Relaxed structures: amorphous Sb60P10S21Te9

A learned potential made each cell by melting and quenching, and DFT then relaxed it at 0 K.

A cell of the glass, with its volume free (10 P, 21 S, 60 Sb and 9 Te atoms), relaxed in r2SCAN+rVV10:
100
Lattice="14.3614 0 0 0 14.3614 0 0 0 14.3614" pbc="T T T"
S 11.683 3.763 0.058
Sb 1.265 6.743 0.272
Sb 11.925 6.183 0.479
Sb 1.921 11.291 0.508
S 8.442 8.795 0.615
Sb 10.785 13.959 0.558
Sb 14.013 3.058 0.694
Te 8.139 5.12 0.838
Sb 6.585 13.076 0.763
S 4.816 0.4 0.986
Sb 6.375 2.619 1.009
Sb 4.876 9.526 1.355
Sb 9.248 10.897 1.628
P 12.411 12.088 1.687
P 11.629 10.103 1.826
S 0.025 5.236 1.851
S 1.501 13.356 2.074
Sb 8.555 0.188 2.345
Te 0.383 8.671 2.257
S 3.857 6.321 2.439
Te 2.478 2.422 2.541
S 5.392 11.726 2.488
S 12.04 1.4 2.706
Sb 10.185 2.95 3.293
Sb 3.594 13.743 3.308
Sb 4.516 4.18 3.489
Sb 7.627 5.5 3.645
Sb 6.364 8.178 3.65
Sb 10.183 6.79 3.769
Sb 2.692 8.195 3.858
Sb 13.747 12.268 3.932
S 11.602 4.779 4.194
Te 8.416 9.908 4.444
Sb 0.405 2.767 4.544
S 2.98 11.598 4.707
Sb 12.94 0.571 5.017
Te 6.121 1.065 4.983
S 11.597 11.234 4.969
Sb 1.631 5.79 5.2
Sb 8.641 14.187 5.274
S 9.811 1.987 5.564
Sb 0.991 9.924 5.992
P 2.224 0.15 6.232
P 2.224 2.329 6.304
Sb 9.708 7.784 6.411
Sb 12.914 8.287 6.446
Sb 4.883 7.957 6.455
Sb 4.55 11.729 6.553
Sb 3.995 5.227 6.775
P 0.108 6.371 7.141
Sb 11.516 12.527 7.084
P 0.299 14.243 7.224
S 10.702 5.635 7.401
Sb 13.244 4.11 7.485
Sb 5.212 1.581 7.645
Te 7.063 4.404 7.714
Sb 7.688 10.701 7.722
P 3.617 13.839 7.765
Sb 14.233 11.822 8.02
Sb 7.293 7.811 8.056
Sb 3.04 9.65 8.067
P 1.181 2.971 8.173
Sb 11.412 1.542 8.645
P 0.357 1.126 9.044
Sb 7.316 0.159 9.071
Sb 8.712 2.667 9.106
Sb 10.243 10.906 9.11
Sb 12.358 8.934 9.232
Sb 0.927 7.119 9.489
S 6.045 11.048 9.638
Sb 3.039 5.094 9.653
Sb 10.846 6.451 9.728
Sb 2.647 0.731 10.303
Sb 13.341 5.016 10.26
S 4.553 6.871 10.584
Te 10.685 14.133 10.734
Sb 13.981 12.872 10.893
Sb 6.774 5.751 11.039
Sb 2.48 12.235 10.962
Sb 5.146 3.285 11.171
S 8.428 8.852 11.303
Sb 11.784 2.351 11.438
Sb 5.964 0.53 11.636
Sb 7.305 11.028 11.737
Sb 9.134 3.557 11.843
Te 1.468 9.43 12.374
Sb 13.22 10.489 12.39
S 0.748 3.575 12.916
S 10.353 6.52 12.885
Te 4.983 9.902 12.895
Sb 2.072 1.38 13.138
S 13.614 6.9 13.218
Sb 10.1 8.941 13.158
Sb 13.792 0.184 13.265
Sb 8.157 1.278 13.31
S 2.884 12.979 13.274
S 9.876 12.064 13.667
Sb 5.993 6.372 13.805
Sb 4.29 3.978 13.873
P 13.855 12.139 14.334

A cell of the glass, with its volume free (10 P, 21 S, 60 Sb and 9 Te atoms), relaxed in r2SCAN+rVV10:
100
Lattice="14.4457 0 0 0 14.4457 0 0 0 14.4457" pbc="T T T"
Sb 8.747 11.74 0.004
Sb 2.39 5.714 0.205
S 14.399 6.158 0.197
S 9.034 4.225 0.379
S 7.993 0.233 0.581
Sb 3.503 1.125 0.658
Sb 10.257 1.328 0.757
Te 13.699 2.269 0.858
Sb 8.646 9.069 1.261
Sb 6.09 11.759 1.324
Sb 10.684 5.573 1.649
Sb 6.234 1.42 1.889
Sb 2.599 7.992 2.033
S 11.348 14.069 2.234
S 5.082 4.885 2.262
Sb 13.553 9.31 2.405
Sb 5.437 7.382 2.563
Sb 2.917 11.43 2.71
S 6.887 10.088 2.946
Sb 10.83 10.096 3.03
Sb 14.426 13.873 3
Sb 7.255 4.038 3.062
Sb 9.567 12.738 3.24
Sb 2.876 14.249 3.207
Te 8.7 6.785 3.366
S 13.227 7.312 3.86
S 12.66 3.475 3.978
Te 6.176 14.058 3.999
Sb 0.414 11.25 4.172
S 9.227 1.683 4.368
Sb 1.745 5.707 4.38
Te 2.066 2.888 4.47
Sb 10.455 3.851 4.977
S 13.766 0.101 5.337
Sb 4.309 11.172 5.293
S 6.415 3.738 5.416
Sb 9.9 9.281 5.602
Sb 14.013 2.49 5.819
Sb 10.577 13.445 5.871
Sb 2.347 9.133 6.017
Sb 7.429 1.57 6.103
Sb 6.465 7.66 6.086
Sb 3.755 6.669 6.35
Sb 13.585 7.812 6.259
S 0.435 5.672 6.5
S 8.249 12.648 6.492
Te 11.936 11.045 6.62
Sb 3.078 13.407 6.798
Sb 10.89 6.89 6.982
P 11.04 2.597 7.106
Sb 5.908 10.037 7.739
Sb 0.687 12.087 7.677
Sb 3.83 3.34 7.792
P 9.081 2.569 8.032
Te 7.207 5.738 8.086
Sb 8.661 10.833 8.094
P 12.093 3.919 8.556
S 1.741 2.455 8.757
P 11.704 0.551 8.923
Sb 2.113 9.818 8.869
S 5.504 1.896 9.109
P 9.51 0.719 9.165
Te 4.544 12.837 9.175
S 0.237 8.237 9.284
Sb 3.595 5.724 9.476
Sb 10.615 8.366 9.484
P 10.35 4.46 9.803
P 12.549 2.23 10.044
Sb 0.955 4.45 10.008
Sb 0.53 13.787 10.017
Sb 7.874 7.452 10.246
Sb 5.211 8.636 10.152
P 4.314 0.673 10.338
Sb 12.232 12.858 10.255
Te 8.722 12.485 10.401
S 9.383 1.419 11.184
Sb 6.888 3.85 11.192
P 10.84 2.951 11.348
Sb 11.228 6.238 11.445
S 4.747 5.001 11.558
Sb 0.065 7.572 11.707
Sb 1.298 11.615 11.731
Sb 5.666 10.984 11.836
Sb 13.218 10.175 11.918
Sb 8.378 10.174 12.084
Sb 6.109 0.155 12.191
S 1.44 3.674 12.327
Sb 2.93 7.526 12.446
Sb 8.512 5.811 12.812
Sb 13.851 0.679 12.954
Sb 11.33 13.699 12.996
S 6.074 2.459 13.078
Sb 13.664 4.229 13.264
S 4.276 13.692 13.664
P 5.107 9.993 14.117
Sb 6.14 7.658 14.169
Sb 2.552 9.771 14.232
Sb 0.721 12.935 14.284
Te 11.142 7.827 14.438
Sb 12.635 11.48 14.435

A cell of the glass, with its volume free (10 P, 21 S, 60 Sb and 9 Te atoms), relaxed in r2SCAN+rVV10:
100
Lattice="14.3069 0 0 0 14.3069 0 0 0 14.3069" pbc="T T T"
Sb 7.612 13.644 0.119
S 13.546 2.752 0.171
Sb 2.879 7.367 0.168
S 13.037 8.347 0.38
Sb 13.39 5.889 0.526
Sb 3.248 2.98 0.889
Sb 5.04 9.211 0.86
Sb 1.049 9.637 1.405
S 7.177 1.335 1.473
Sb 10.056 12.706 1.504
Sb 3.954 12.911 1.737
Te 8.709 10.211 1.946
S 5.713 6.194 1.967
Sb 1.717 0.358 2.28
Sb 13.301 11.487 2.282
Sb 9.418 2.158 2.391
Sb 10.352 7.259 2.566
S 3.046 10.746 2.627
S 8.767 4.524 2.682
S 12.353 5.752 2.734
Te 1.608 5.118 2.861
Te 5.271 3.167 3.622
Sb 12.882 1.91 3.656
Sb 12.22 9.225 3.848
Sb 4.172 5.761 3.906
Sb 5.445 13.7 4.226
Te 8.544 12.944 4.349
Sb 0.62 12.501 4.442
Sb 0.588 8.348 4.686
Sb 4.987 9.819 4.904
Sb 12.338 13.664 4.932
Sb 8.723 1.402 5.118
Sb 3.445 1.603 5.101
Sb 0.857 3.26 5.058
Sb 8.542 4.819 5.163
S 10.375 6.435 5.347
S 6.852 6.618 5.351
S 4.232 12.079 5.605
Sb 11.251 2.588 5.973
Sb 8.45 8.397 5.958
S 3.27 8.468 5.988
Sb 11.509 10.638 6.243
Sb 0.059 10.503 6.564
Te 14.304 6.404 6.674
Sb 2.903 4.844 6.967
S 6.397 9.699 6.971
Sb 5.059 2.822 7.169
S 0.418 1.591 7.327
Sb 8.201 11.761 7.493
Sb 12.356 0.467 7.645
Sb 6.211 13.937 7.591
Sb 1.939 13.967 7.686
Sb 10.69 5.55 8.316
S 8.702 7.733 8.325
Sb 8.39 1.368 8.536
Sb 3.935 7.087 8.459
S 9.876 13.645 8.459
Sb 1.27 8.212 8.646
Sb 10.583 9.37 8.824
S 12.776 4.146 9.084
S 12.092 7.452 9.107
S 7.236 4.196 9.178
Te 3.274 10.921 9.2
Sb 3.638 1.396 9.303
Sb 1.748 3.602 9.352
Te 12.966 11.334 9.738
Sb 1.197 12.619 10.249
Te 7.55 11.097 10.295
Sb 5.576 13.194 10.381
P 9.935 4.964 10.728
P 7.337 0.776 10.871
P 10.394 2.793 10.851
Te 3.517 5.267 10.871
Sb 7.555 5.786 10.999
P 12.485 3.631 11.099
Sb 0.446 7.117 11.237
Sb 4.762 9.254 11.161
Sb 10.773 12.848 11.342
Sb 5.708 2.699 11.487
S 12.485 0.359 11.596
P 11.676 5.638 11.854
Sb 2.026 0.753 12.191
Sb 10.226 8.256 12.165
P 2.447 8.431 12.219
Sb 13.021 9.328 12.306
P 8.862 0.392 12.394
P 9.707 2.347 12.931
Sb 1.534 10.759 13.044
Sb 1.217 3.364 13.082
Sb 4.414 11.29 13.239
Sb 7.534 4.006 13.34
S 6.636 8.286 13.374
Sb 8.313 10.137 13.395
Sb 4.574 0.961 13.535
S 11.152 11.835 13.619
P 11.086 5.118 13.918
Sb 12.439 0.581 14.076
Sb 4.822 5.266 14.151
P 9.808 6.82 14.238
Sb 0.639 13.513 14.262

A cell of the glass, with its volume free (10 P, 21 S, 60 Sb and 9 Te atoms), relaxed in r2SCAN+rVV10:
100
Lattice="14.3689 0 0 0 14.3689 0 0 0 14.3689" pbc="T T T"
P 5.626 0.379 0.079
P 3.457 2.708 0.136
Te 2.498 7.131 0.07
Sb 4.963 5.85 0.28
S 13.002 6.169 0.26
P 5.553 2.451 0.896
Sb 8.718 1.144 0.977
P 1.098 0.227 1.094
S 13.787 11.654 1.111
Sb 12.59 9.526 1.242
Sb 7.872 10.225 1.181
Sb 0.469 4.782 1.265
Sb 2.185 10.274 1.505
P 4.34 13.555 1.528
Sb 10.374 13.282 1.74
P 2.231 1.968 1.834
Sb 9.314 7.82 1.814
S 7.562 6.115 2.309
S 13.179 3.249 2.456
Sb 11.082 4.501 2.524
S 0.495 8.479 2.537
S 4.43 9.582 2.455
P 3.618 0.707 2.996
P 5.333 2.1 3.077
S 2.035 11.996 3.264
S 11.639 10.235 3.431
Sb 9.525 2.271 3.534
S 4.314 3.945 3.459
Sb 8.875 11.638 3.537
Sb 13.82 11.931 3.658
Sb 11.771 0.472 3.781
Sb 6.399 13.136 3.862
Sb 3.065 7.234 4.116
Sb 4.542 10.955 4.53
Sb 0.898 1.512 4.687
S 1.404 5.446 4.796
Sb 7.584 5.408 4.764
Sb 14.148 9.246 4.778
Sb 6.856 9.233 4.905
Sb 2.841 3.586 5.495
Sb 11.834 5.137 5.54
Sb 9.783 7.194 5.492
S 2.188 8.948 5.654
Te 10.642 13.403 5.916
Sb 5.44 7 6.038
S 13.747 2.286 6.433
Sb 2.346 14.082 6.385
Sb 8.421 2.96 6.643
Te 5.332 1.52 6.662
Sb 6.63 13.339 6.772
Sb 14.363 12.552 6.856
S 10.819 3.418 6.977
S 7.69 10.215 7.059
Sb 13.613 6.69 7.514
Sb 4.222 11.869 7.694
Sb 12.706 0.385 7.775
Te 11.4 9.893 7.787
Te 3.254 5.613 8.245
Sb 9.539 7.735 8.339
Sb 8.721 0.459 8.623
Sb 7.527 4.914 8.573
Sb 5.822 9.595 8.614
Sb 2.439 1.438 8.722
Sb 1.293 10.844 8.771
Sb 0.669 4.637 8.949
Sb 5.362 3.089 9.194
Te 11.594 6.075 9.378
Sb 13.361 9.25 9.697
Sb 9.535 12.101 9.747
S 11.873 12.913 9.902
Sb 4.116 13.602 9.997
Te 10.69 2.091 10.066
Sb 3.069 7.869 10.134
Te 0.246 0.685 10.223
Sb 6.689 0.934 10.665
S 6.889 10.597 10.662
Sb 5.75 6.966 10.858
Sb 9.209 4.479 10.95
Sb 1.398 12.472 11.188
Sb 1.39 5.956 11.525
Sb 13.04 11.221 11.838
Sb 4.849 4.48 12.026
Sb 11.433 0.123 12.089
Sb 5.339 11.869 12.082
S 12.897 3.659 12.182
Sb 13.253 7.276 12.22
S 9.932 8.906 12.172
Te 3.177 10.188 12.354
Sb 8.912 13.106 12.407
Sb 7.351 3.139 12.621
Sb 0.739 3.168 13.123
P 3.745 0.883 13.211
S 14.276 9.312 13.199
Sb 8.8 7.069 13.377
Sb 6.132 8.185 13.437
Sb 11.102 4.31 13.843
Sb 10.182 10.828 13.816
S 14.149 1.002 14.096
S 10.823 1.763 14.187
P 2.729 13.62 14.304

A cell of the glass, with its volume free (10 P, 21 S, 60 Sb and 9 Te atoms), relaxed in r2SCAN+rVV10:
100
Lattice="14.3058 0 0 0 14.3058 0 0 0 14.3058" pbc="T T T"
Sb 5.167 7.258 0.06
P 9.619 1.366 0.238
P 12.393 3.398 0.447
Sb 4.343 10.054 0.503
P 7.816 4.21 0.776
Sb 9.161 11.079 1.041
Te 0.287 11.632 1.073
P 11.277 5.17 1.18
Sb 0.971 7.597 1.395
Sb 0.509 3.237 1.489
P 11.223 1.955 1.685
S 11.592 8.869 1.772
S 8.636 7.674 1.925
Sb 12.661 13.716 1.853
Sb 3.418 0.507 2.183
Sb 6.785 6.109 2.227
Sb 8.834 2.591 2.486
S 3.849 4.401 2.551
Sb 8.851 13.567 2.587
Sb 5.419 2.48 2.8
Sb 13.644 9.569 2.889
Te 2.971 9.961 3.015
S 0.541 5.982 3.197
Sb 5 12.809 3.623
Sb 10.167 6.985 3.795
Sb 7.075 9.725 3.867
Sb 11.159 12.487 4.072
Sb 4.635 8.006 4.184
S 7.081 14.033 4.276
Sb 1.453 0.778 4.372
S 8.54 5.126 4.434
Te 12.376 4.058 4.529
Sb 3.762 4.692 5.001
S 9.046 8.896 5.146
S 5.485 2.952 5.245
Sb 0.918 7.135 5.434
S 11.471 0.144 5.451
Te 0.255 11.948 5.519
P 1.869 2.998 5.623
S 12.924 8.109 5.588
S 6.239 10.917 5.897
Sb 3.705 14.05 5.903
Sb 10.021 3.851 6.005
Sb 0.06 4.563 6.666
Sb 4.385 9.475 6.739
S 10.234 6.177 7.009
Sb 12.446 10.232 6.965
Sb 13.668 0.085 7.08
S 5.877 6.257 7.112
Sb 2.549 11.77 7.199
S 9.075 12.245 7.237
Sb 8.904 0.37 7.376
Sb 8.336 7.79 7.666
Sb 3.249 2.493 7.774
S 1.642 8.257 8.045
S 7.425 3.455 8.091
S 2.356 4.814 8.149
Te 12.192 2.647 8.596
Sb 6.253 0.63 8.681
P 6.528 5.159 8.663
P 10.571 8.98 8.669
Sb 12.085 6.915 8.806
Sb 7.577 11.079 8.817
S 5.597 12.51 8.876
Sb 0.274 10.051 8.997
Sb 1.721 0.34 9.069
Sb 12.219 12.761 9.072
Sb 10.452 0.676 9.837
S 7.766 6.381 9.816
Sb 0.947 6.528 9.95
Te 4.661 4.599 10.288
Sb 4.946 8.99 10.342
Sb 0.177 2.488 10.374
S 13.536 8.392 10.597
Sb 10.794 5.503 10.92
S 6.897 0.793 11.07
Sb 8.394 2.821 11.051
Sb 10.744 9.942 11.05
Sb 3.249 11.267 11.051
Sb 8.923 12.184 11.114
Sb 14.072 12.916 11.31
Sb 3.134 7.204 11.817
Sb 2.886 1.442 12.111
Te 13.426 5.16 12.112
Sb 12.918 1.067 12.341
Sb 6.434 4.498 12.542
Sb 6.975 8.573 12.51
Sb 9.967 7.661 12.683
P 10.098 2.913 13.051
Sb 2.024 9.592 13.073
Sb 12.917 10.868 13.065
Sb 7.141 11.374 13.277
Sb 3.631 13.176 13.321
Te 1.867 4.831 13.863
Sb 10.955 12.896 13.922
Sb 4.688 2.689 13.971
P 9.587 4.878 14.023
Sb 0.857 0.854 14.137
Te 6.077 0.045 14.196
Sb 12.532 7.176 14.276
